Relaxed structures: F-43m InP(110) on I4/mmm Na4OI2(001)

5 cells of InP(110) on 6 of Na4OI2(001), with [1-11] along [2-10]; the film is strained by +4.9% and −1.1% in the plane and −1.8% along its normal. The learned potential PET-MAD placed the film on the substrate, for up to three pairs of terminations. DFT then relaxed up to 6 Å on each side of the interface, with the rest of the substrate held and the rest of the film rigid, and the same atoms of each slab alone.

The interface (36 I, 55 In, 72 Na, 18 O and 55 P atoms), relaxed in r2SCAN+rVV10:
236
Lattice="4.6013 9.2026 0 -9.2026 9.2026 0 0 0 57.6" pbc="T T F"
I -2.303 6.901 6.601
I 2.298 6.901 6.601
I -6.904 11.502 6.601
I -2.303 11.502 6.601
I 2.298 11.502 6.601
I -2.303 16.104 6.601
Na -4.6 4.6 6.798
Na 0.001 4.6 6.798
Na -9.201 9.201 6.798
Na -4.6 9.201 6.798
Na 0.001 9.201 6.798
Na -4.6 13.802 6.798
Na -0.006 2.302 9.028
O -4.597 4.604 9.032
Na -2.294 4.606 9.024
O 0.004 4.604 9.032
Na -4.607 6.904 9.028
Na -0.006 6.904 9.028
O -9.199 9.205 9.032
Na -6.895 9.208 9.024
O -4.597 9.205 9.032
Na -2.294 9.208 9.024
O 0.004 9.205 9.032
Na 2.307 9.208 9.024
Na -4.607 11.505 9.028
Na -0.006 11.505 9.028
Na -6.895 13.809 9.024
O -4.597 13.807 9.032
Na -2.294 13.809 9.024
Na -4.607 16.106 9.028
Na 0 0 11.278
Na -4.601 4.601 11.278
Na 0 4.601 11.278
Na -4.601 9.203 11.278
Na 0 9.203 11.278
Na -4.601 13.804 11.278
I -2.301 2.301 11.425
I -6.902 6.902 11.425
I -2.301 6.902 11.425
I 2.301 6.902 11.425
I -6.902 11.503 11.425
I -2.301 11.503 11.425
I 0 0 14.495
I -4.601 4.601 14.495
I 0 4.601 14.495
I -4.601 9.203 14.495
I 0 9.203 14.495
I -4.601 13.804 14.495
Na -2.301 2.301 14.642
Na -6.902 6.902 14.642
Na -2.301 6.902 14.642
Na 2.301 6.902 14.642
Na -6.902 11.503 14.642
Na -2.301 11.503 14.642
O -2.301 2.301 16.898
Na 0 2.301 16.898
Na -2.301 4.601 16.898
Na 2.301 4.601 16.898
O -6.902 6.902 16.898
Na -4.601 6.902 16.898
O -2.301 6.902 16.898
Na 0 6.902 16.898
O 2.301 6.902 16.898
Na -6.902 9.203 16.898
Na -2.301 9.203 16.898
Na 2.301 9.203 16.898
O -6.902 11.503 16.898
Na -4.601 11.503 16.898
O -2.301 11.503 16.898
Na 0 11.503 16.898
Na -2.301 13.804 16.898
Na -4.601 16.105 16.898
Na -2.301 2.301 19.154
Na -6.902 6.902 19.154
Na -2.301 6.902 19.154
Na 2.301 6.902 19.154
Na -6.902 11.503 19.154
Na -2.301 11.503 19.154
I 0 0 19.302
I -4.601 4.601 19.302
I 0 4.601 19.302
I -4.601 9.203 19.302
I 0 9.203 19.302
I -4.601 13.804 19.302
I -2.301 2.301 22.371
I -6.902 6.902 22.371
I -2.301 6.902 22.371
I 2.301 6.902 22.371
I -6.902 11.503 22.371
I -2.301 11.503 22.371
Na 0 0 22.519
Na -4.601 4.601 22.519
Na 0 4.601 22.519
Na -4.601 9.203 22.519
Na 0 9.203 22.519
Na -4.601 13.804 22.519
Na 0.015 6.909 24.742
O -0.012 9.195 24.746
Na 0.014 11.506 24.736
O -4.602 13.822 24.746
Na -4.604 16.103 24.747
Na -0.005 2.303 24.837
O -4.56 4.617 24.797
Na -2.296 4.581 24.773
O -0.037 4.621 24.802
Na 2.282 4.615 24.774
O -9.175 9.192 24.785
Na -6.907 9.211 24.773
O -4.634 9.193 24.802
Na -2.327 9.218 24.754
Na 2.314 9.204 24.778
Na -4.614 11.516 24.75
Na -2.281 13.821 24.778
Na -4.628 6.904 24.85
I -2.28 11.509 26.887
I 2.255 6.915 27.02
Na -0.012 9.249 26.965
Na -4.588 13.839 26.974
Na -0.018 4.683 27.099
Na -4.708 9.294 27.088
Na 0.066 13.706 27.077
Na -4.586 18.284 27.05
I 2.387 11.393 27.249
I -6.924 11.639 27.181
I -2.271 15.973 27.41
I -2.418 7.092 27.499
P -3.658 4.298 30.201
P 0.136 6.054 30.23
P 3.852 7.978 30.237
P -6.288 9.756 30.276
P -2.689 11.657 30.331
In -2.33 6.396 30.657
In 1.416 8.135 30.834
In -8.699 10.04 30.911
In -5.096 11.848 30.947
In -1.446 13.757 30.888
In -2.974 3.009 32.315
In 0.722 4.869 32.41
P -3.147 8.057 32.425
In -5.665 8.522 32.417
P 0.504 9.898 32.424
In -2.029 10.364 32.424
In -4.769 15.915 32.399
P -0.434 2.58 32.466
P -5.955 13.635 32.495
P -2.261 15.468 32.529
In 0.277 1.166 34.529
P -3.614 4.359 34.46
P 0.048 6.232 34.501
In -2.485 6.679 34.506
P 3.728 8.068 34.492
In 1.198 8.535 34.52
P -6.386 9.908 34.493
P -2.704 11.738 34.512
In -5.233 12.209 34.539
In -1.54 14.03 34.549
P -0.415 2.56 36.551
In -2.943 3.014 36.552
In 0.738 4.855 36.552
P -3.176 8.082 36.551
In -5.704 8.536 36.552
P 0.505 9.922 36.551
In -2.023 10.377 36.552
P -5.936 13.603 36.551
P -2.255 15.444 36.551
In -4.784 15.898 36.552
In 0.278 1.174 38.595
P -3.636 4.401 38.594
P 0.045 6.241 38.594
In -2.483 6.696 38.595
P 3.726 8.082 38.594
In 1.198 8.536 38.595
P -6.397 9.922 38.594
P -2.716 11.762 38.594
In -5.244 12.217 38.595
In -1.563 14.057 38.595
P -0.415 2.56 40.637
In -2.943 3.014 40.638
In 0.738 4.855 40.638
P -3.176 8.082 40.637
In -5.704 8.536 40.638
P 0.505 9.922 40.637
In -2.023 10.377 40.638
P -5.936 13.603 40.637
P -2.255 15.444 40.637
In -4.784 15.898 40.638
In 0.278 1.174 42.681
P -3.636 4.401 42.68
P 0.045 6.241 42.68
In -2.483 6.696 42.681
P 3.726 8.082 42.68
In 1.198 8.536 42.681
P -6.397 9.922 42.68
P -2.716 11.762 42.68
In -5.244 12.217 42.681
In -1.563 14.057 42.681
P -0.415 2.56 44.723
In -2.943 3.014 44.724
In 0.738 4.855 44.724
P -3.176 8.082 44.723
In -5.704 8.536 44.724
P 0.505 9.922 44.723
In -2.023 10.377 44.724
P -5.936 13.603 44.723
P -2.255 15.444 44.723
In -4.784 15.898 44.724
In 0.288 1.159 46.729
In -2.473 6.681 46.729
In 1.208 8.521 46.729
In -5.234 12.203 46.729
In -1.553 14.043 46.729
P -3.622 4.377 46.787
P 0.059 6.218 46.787
P 3.74 8.058 46.787
P -6.383 9.899 46.787
P -2.701 11.739 46.787
P -0.411 2.562 48.793
P -3.172 8.084 48.793
P 0.509 9.925 48.793
P -5.932 13.606 48.793
P -2.251 15.446 48.793
In -2.933 3.007 48.883
In 0.748 4.847 48.883
In -5.694 8.528 48.883
In -2.013 10.369 48.883
In -4.773 15.89 48.883
In -2.295 6.325 50.367
In 1.386 8.166 50.367
In -8.737 10.006 50.367
In -5.056 11.847 50.367
In -1.375 13.687 50.367
P -3.571 4.277 51.034
P 0.11 6.118 51.034
P 3.791 7.958 51.034
P -6.332 9.799 51.034
P -2.651 11.639 51.034

The strained slab of F-43m InP(110) alone (55 In and 55 P atoms), relaxed in r2SCAN+rVV10:
110
Lattice="4.6013 9.2026 0 -9.2026 9.2026 0 0 0 34.56" pbc="T T F"
P -3.575 4.27 6.869
P 0.106 6.11 6.869
P 3.787 7.951 6.869
P -6.336 9.791 6.869
P -2.655 11.632 6.869
In -2.3 6.321 7.54
In 1.381 8.162 7.54
In -8.742 10.002 7.54
In -5.061 11.843 7.54
In -1.38 13.683 7.539
In -2.947 3.014 9.018
In 0.734 4.854 9.018
In -5.708 8.535 9.018
In -2.027 10.376 9.018
In -4.788 15.898 9.018
P -0.422 2.565 9.118
P -3.183 8.086 9.118
P 0.498 9.927 9.118
P -5.944 13.608 9.118
P -2.263 15.448 9.118
P -3.631 4.378 11.129
P 0.05 6.219 11.129
P 3.731 8.059 11.129
P -6.392 9.9 11.129
P -2.711 11.74 11.129
In 0.278 1.162 11.179
In -2.482 6.683 11.179
In 1.199 8.524 11.179
In -5.243 12.205 11.179
In -1.562 14.046 11.179
P -0.424 2.562 13.194
In -2.952 3.017 13.195
In 0.729 4.857 13.195
P -3.184 8.084 13.194
In -5.713 8.538 13.195
P 0.497 9.924 13.194
In -2.032 10.379 13.195
P -5.945 13.605 13.194
P -2.264 15.446 13.194
In -4.793 15.9 13.195
In 0.269 1.176 15.238
P -3.645 4.403 15.237
P 0.037 6.243 15.237
In -2.492 6.698 15.238
P 3.718 8.084 15.237
In 1.189 8.538 15.238
P -6.405 9.924 15.237
P -2.724 11.765 15.237
In -5.253 12.219 15.238
In -1.572 14.06 15.238
P -0.424 2.562 17.28
In -2.952 3.017 17.281
In 0.729 4.857 17.281
P -3.184 8.084 17.28
In -5.713 8.538 17.281
P 0.497 9.924 17.28
In -2.032 10.379 17.281
P -5.945 13.605 17.28
P -2.264 15.446 17.28
In -4.793 15.9 17.281
In 0.269 1.176 19.324
P -3.645 4.403 19.323
P 0.037 6.243 19.323
In -2.492 6.698 19.324
P 3.718 8.084 19.323
In 1.189 8.538 19.324
P -6.405 9.924 19.323
P -2.724 11.765 19.323
In -5.253 12.219 19.324
In -1.572 14.06 19.324
P -0.424 2.562 21.366
In -2.952 3.017 21.367
In 0.729 4.857 21.367
P -3.184 8.084 21.366
In -5.713 8.538 21.367
P 0.497 9.924 21.366
In -2.032 10.379 21.367
P -5.945 13.605 21.366
P -2.264 15.446 21.366
In -4.793 15.9 21.367
In 0.279 1.162 23.372
P -3.631 4.379 23.43
P 0.051 6.22 23.43
In -2.482 6.683 23.372
P 3.732 8.06 23.43
In 1.199 8.524 23.372
P -6.391 9.901 23.43
P -2.71 11.742 23.43
In -5.242 12.205 23.372
In -1.561 14.046 23.372
P -0.42 2.565 25.436
P -3.18 8.086 25.436
P 0.501 9.927 25.436
P -5.941 13.608 25.436
P -2.26 15.449 25.436
In -2.942 3.009 25.526
In 0.739 4.85 25.526
In -5.702 8.531 25.526
In -2.021 10.371 25.526
In -4.782 15.893 25.526
In -2.304 6.328 27.01
In 1.377 8.168 27.01
In -8.745 10.009 27.01
In -5.064 11.849 27.01
In -1.383 13.69 27.01
P -3.58 4.28 27.677
P 0.101 6.12 27.677
P 3.782 7.961 27.677
P -6.341 9.801 27.677
P -2.66 11.642 27.677
